Relaxed structures: Pa-3 PtP2(100) on P42/nmc HfO2(001)

2 cells of PtP2(100) on 5 of HfO2(001), with [01-1] along [120]; the film is strained by −1.4% and −1.4% in the plane and +0.7% along its normal. The learned potential PET-MAD placed the film on the substrate, for up to three pairs of terminations. DFT then relaxed up to 6 Å on each side of the interface, with the rest of the substrate held and the rest of the film rigid, and the same atoms of each slab alone.

The interface (35 Hf, 70 O, 64 P and 32 Pt atoms), relaxed in r2SCAN+rVV10:
201
Lattice="3.5642 7.1284 0 -7.1284 3.5642 0 0 0 53.76" pbc="T T F"
O -5.373 3.572 6.644
O -1.809 3.572 6.644
O 1.755 3.572 6.644
O -1.809 7.136 6.644
O 1.755 7.136 6.644
Hf -1.805 1.789 7.588
Hf -5.369 5.354 7.588
Hf -1.805 5.354 7.588
Hf 1.76 5.354 7.588
Hf -1.805 8.918 7.588
O -0.022 1.791 8.522
O -3.586 5.355 8.522
O -0.022 5.355 8.522
O -3.586 8.92 8.522
O -0.022 8.92 8.522
O -5.367 3.571 9.253
O -1.803 3.571 9.253
O 1.761 3.571 9.253
O -1.803 7.135 9.253
O 1.761 7.135 9.253
Hf -3.588 3.565 10.226
Hf -0.024 3.565 10.226
Hf -3.588 7.129 10.226
Hf -0.024 7.129 10.226
Hf 3.541 7.129 10.226
O -0.004 1.783 11.225
O -3.569 5.347 11.225
O -0.004 5.347 11.225
O -3.569 8.911 11.225
O -0.004 8.911 11.225
O -5.345 3.564 11.823
O -1.78 3.564 11.823
O -5.345 7.129 11.823
O -1.78 7.129 11.823
O 1.784 7.129 11.823
Hf -1.782 1.782 12.836
Hf -5.346 5.346 12.836
Hf -1.782 5.346 12.836
Hf 1.782 5.346 12.836
Hf -1.782 8.911 12.836
O -3.564 1.782 13.875
O 0 1.782 13.875
O -3.564 5.346 13.875
O 0 5.346 13.875
O -3.564 8.911 13.875
O -5.346 3.564 14.374
O -1.782 3.564 14.374
O 1.782 3.564 14.374
O -1.782 7.128 14.374
O 1.782 7.128 14.374
Hf 0 0 15.412
Hf -3.564 3.564 15.412
Hf 0 3.564 15.412
Hf -3.564 7.128 15.412
Hf 0 7.128 15.412
O -3.564 1.782 16.451
O 0 1.782 16.451
O -3.564 5.346 16.451
O 0 5.346 16.451
O -3.564 8.911 16.451
O -5.346 3.564 16.95
O -1.782 3.564 16.95
O 1.782 3.564 16.95
O -1.782 7.128 16.95
O 1.782 7.128 16.95
Hf -1.782 1.782 17.989
Hf -5.346 5.346 17.989
Hf -1.782 5.346 17.989
Hf 1.782 5.346 17.989
Hf -1.782 8.911 17.989
O -3.565 1.796 19.019
O 0.004 1.819 18.98
O -3.565 5.377 19.034
O 0.001 5.377 18.997
O -3.569 8.944 19.007
O -1.781 7.154 19.547
O -5.333 3.593 19.607
O -1.783 3.584 19.579
O -5.331 7.149 19.6
O 1.782 7.163 19.555
Hf -0.032 0.016 20.565
Hf -0.002 3.504 20.561
Hf -3.557 3.563 20.625
Hf -3.558 7.117 20.619
Hf -0.011 7.147 20.559
O 0.029 1.765 21.492
O 0.089 5.308 21.55
O -3.519 1.778 21.591
O -3.382 5.346 21.632
O -3.382 8.95 21.575
O -1.66 7.138 22.111
O -1.699 3.475 22.276
O -5.165 3.671 22.325
O -5.126 7.144 22.32
O 1.915 7.08 22.267
Hf -1.514 5.331 22.967
Hf -1.777 8.937 23.032
Hf -1.576 1.708 23.322
Hf 1.922 5.349 23.365
Hf -5.099 5.379 23.398
O 0.229 1.932 23.946
O 0.01 5.654 24.135
O -3.319 8.607 24.181
O -0.093 8.782 24.211
O -3.061 5.534 24.282
P 2.148 7.205 25.63
P -3.69 2.291 25.76
P 1.672 3.993 25.769
P -3.223 5.472 25.926
Pt -1.518 2.327 26.343
Pt -4.999 4.117 26.279
Pt 0.364 5.845 26.393
Pt -3.245 7.703 26.473
P 0.785 2.392 26.883
P -1.524 4.551 26.918
P -3.361 10.03 26.874
P -0.93 7.769 26.957
P -1.845 1.527 28.575
P -4.24 3.694 28.564
P 1.105 5.5 28.554
P -3.62 6.88 28.607
Pt 1.21 3.201 29.16
Pt -2.337 4.984 29.181
Pt 3.003 6.785 29.18
Pt -0.555 8.55 29.214
P -1.067 3.084 29.837
P -5.795 4.493 29.83
P -0.458 6.272 29.837
P -2.838 8.467 29.841
P -3.734 2.194 31.423
P 1.613 3.977 31.423
P -3.118 5.373 31.42
P 2.229 7.155 31.42
Pt -1.451 2.308 32.062
Pt -5.015 4.09 32.062
Pt 0.332 5.872 32.062
Pt -3.233 7.655 32.062
P 0.831 2.421 32.701
P -1.564 4.59 32.701
P -0.951 7.767 32.701
P -3.346 9.937 32.701
P -1.843 1.528 34.295
P -4.237 3.701 34.296
P 1.109 5.483 34.296
P -3.625 6.875 34.295
Pt 1.222 3.199 34.936
Pt -2.341 4.981 34.935
Pt 3.005 6.764 34.935
Pt -0.56 8.545 34.936
P -1.061 3.084 35.576
P -5.792 4.482 35.578
P -0.446 6.265 35.578
P -2.843 8.431 35.576
P -3.734 2.194 37.173
P 1.613 3.977 37.173
P -3.118 5.373 37.17
P 2.229 7.155 37.17
Pt -1.451 2.308 37.812
Pt -5.015 4.09 37.812
Pt 0.332 5.872 37.812
Pt -3.233 7.655 37.812
P 0.831 2.421 38.452
P -1.564 4.59 38.451
P -0.951 7.767 38.452
P -3.346 9.937 38.451
P -1.843 1.528 40.046
P -4.237 3.701 40.047
P 1.109 5.483 40.047
P -3.625 6.875 40.046
Pt 1.222 3.199 40.687
Pt -2.341 4.981 40.686
Pt 3.005 6.764 40.686
Pt -0.56 8.545 40.687
P -1.061 3.084 41.327
P -5.792 4.482 41.328
P -0.446 6.265 41.328
P -2.843 8.431 41.327
P -3.724 2.202 42.923
P 1.622 3.985 42.923
P -3.129 5.373 42.922
P 2.218 7.155 42.922
Pt -1.449 2.298 43.544
Pt -5.007 4.083 43.543
Pt 0.339 5.865 43.543
Pt -3.231 7.644 43.544
P 0.837 2.404 44.175
P -1.552 4.577 44.173
P -0.945 7.751 44.175
P -3.334 9.924 44.173
P -1.836 1.53 45.867
P -4.234 3.7 45.867
P 1.113 5.483 45.867
P -3.618 6.876 45.867
Pt 1.194 3.177 46.328
Pt -2.299 4.981 46.326
Pt 3.047 6.764 46.326
Pt -0.588 8.523 46.328
P -1.033 3.171 47.04
P -5.861 4.533 47.037
P -0.514 6.315 47.037
P -2.815 8.518 47.04

The strained slab of Pa-3 PtP2(100) alone (64 P and 32 Pt atoms), relaxed in r2SCAN+rVV10:
96
Lattice="3.5642 7.1284 0 -7.1284 3.5642 0 0 0 34.56" pbc="T T F"
P -3.866 2.361 6.602
P 1.48 4.143 6.602
P -3.323 5.512 6.602
P 2.023 7.294 6.602
Pt -1.618 2.349 7.357
Pt -5.114 4.154 7.358
Pt 0.232 5.936 7.358
Pt -3.4 7.695 7.358
P 0.703 2.498 7.804
P -1.714 4.663 7.803
P -1.08 7.845 7.804
P -3.496 10.009 7.803
P -1.949 1.518 9.455
P -4.352 3.687 9.456
P 0.995 5.469 9.456
P -3.731 6.865 9.455
Pt 1.103 3.196 10.09
Pt -2.453 4.981 10.089
Pt 2.894 6.763 10.089
Pt -0.679 8.541 10.09
P -1.171 3.092 10.73
P -5.917 4.48 10.731
P -0.571 6.261 10.731
P -2.953 8.439 10.73
P -3.847 2.184 12.329
P 1.499 3.966 12.329
P -3.231 5.362 12.327
P 2.115 7.144 12.327
Pt -1.565 2.298 12.968
Pt -5.128 4.08 12.969
Pt 0.218 5.862 12.969
Pt -3.347 7.644 12.968
P 0.718 2.41 13.608
P -1.678 4.58 13.607
P -1.064 7.757 13.608
P -3.46 9.926 13.607
P -1.956 1.518 15.202
P -4.351 3.69 15.203
P 0.995 5.472 15.203
P -3.738 6.864 15.202
Pt 1.108 3.188 15.843
Pt -2.455 4.971 15.842
Pt 2.892 6.753 15.842
Pt -0.674 8.534 15.843
P -1.175 3.074 16.483
P -5.906 4.472 16.485
P -0.56 6.254 16.485
P -2.957 8.42 16.483
P -3.847 2.184 18.079
P 1.499 3.966 18.079
P -3.231 5.362 18.077
P 2.115 7.144 18.077
Pt -1.565 2.298 18.718
Pt -5.128 4.08 18.719
Pt 0.218 5.862 18.719
Pt -3.347 7.644 18.718
P 0.718 2.41 19.358
P -1.678 4.58 19.358
P -1.064 7.757 19.358
P -3.46 9.926 19.358
P -1.956 1.518 20.952
P -4.351 3.69 20.953
P 0.995 5.472 20.953
P -3.738 6.864 20.952
Pt 1.108 3.188 21.593
Pt -2.455 4.971 21.592
Pt 2.892 6.753 21.592
Pt -0.674 8.534 21.593
P -1.175 3.074 22.233
P -5.906 4.472 22.235
P -0.56 6.254 22.235
P -2.957 8.42 22.233
P -3.838 2.192 23.829
P 1.508 3.974 23.829
P -3.242 5.362 23.828
P 2.104 7.145 23.828
Pt -5.121 4.072 24.45
Pt 0.226 5.854 24.45
Pt -1.563 2.287 24.45
Pt -3.345 7.634 24.45
P 0.723 2.394 25.082
P -1.665 4.567 25.079
P -1.059 7.74 25.082
P -3.447 9.913 25.079
P -1.949 1.519 26.773
P -4.348 3.69 26.774
P 0.999 5.472 26.774
P -3.732 6.865 26.773
Pt 1.081 3.166 27.235
Pt -2.413 4.971 27.232
Pt 2.934 6.753 27.232
Pt -0.701 8.513 27.235
P -1.146 3.16 27.947
P -5.974 4.523 27.944
P -0.628 6.305 27.944
P -2.929 8.507 27.947
